Relaxed crystal structures

BaPdTe (P-6m2), relaxed in r2SCAN+rVV10:
{"group": "P-6m2", "cell": {"a": 4.693, "c": 4.549}, "sites": [["Ba", "1a", 0, 0, 0], ["Pd", "1d", "1/3", "2/3", 0.5], ["Te", "1f", "2/3", "1/3", 0.5]]}

YHTe (P-6m2), relaxed in r2SCAN+rVV10:
{"group": "P-6m2", "cell": {"a": 3.99, "c": 4.214}, "sites": [["Te", "1a", 0, 0, 0], ["Y", "1d", "1/3", "2/3", 0.5], ["H", "1f", "2/3", "1/3", 0.5]]}

AlSnTe (R-3m), relaxed in r2SCAN+rVV10:
{"group": "R-3m", "cell": {"a": 4.292, "c": 36.72}, "sites": [["Al", "6c", 0, 0, 0.2462], ["Sn", "6c", 0, 0, 0.3178], ["Te", "6c", 0, 0, 0.1186]]}

GaGeTe (P-3m1), relaxed in r2SCAN+rVV10:
{"group": "P-3m1", "cell": {"a": 4.033, "c": 11.772}, "sites": [["Ga", "2d", "1/3", "2/3", 0.2413], ["Ge", "2d", "1/3", "2/3", 0.0344], ["Te", "2d", "2/3", "1/3", 0.3495]]}

InGeTe (P-3m1), relaxed in r2SCAN+rVV10:
{"group": "P-3m1", "cell": {"a": 4.171, "c": 12.36}, "sites": [["In", "2d", "1/3", "2/3", 0.2439], ["Ge", "2d", "1/3", "2/3", 0.0315], ["Te", "2d", "2/3", "1/3", 0.3614]]}

ThOTe (P4/nmm), relaxed in PBEsol:
{"group": "P4/nmm", "origin": 2, "cell": {"a": 4.1, "c": 7.503}, "sites": [["Th", "2c", 0.25, 0.25, 0.1693], ["O", "2a", 0.75, 0.25, 0], ["Te", "2c", 0.25, 0.25, 0.6327]]}

GaGeTe (R-3m), relaxed in PBEsol:
{"group": "R-3m", "cell": {"a": 4.055, "c": 34.953}, "sites": [["Ga", "6c", 0, 0, 0.4144], ["Ge", "6c", 0, 0, 0.3448], ["Te", "6c", 0, 0, 0.1172]]}
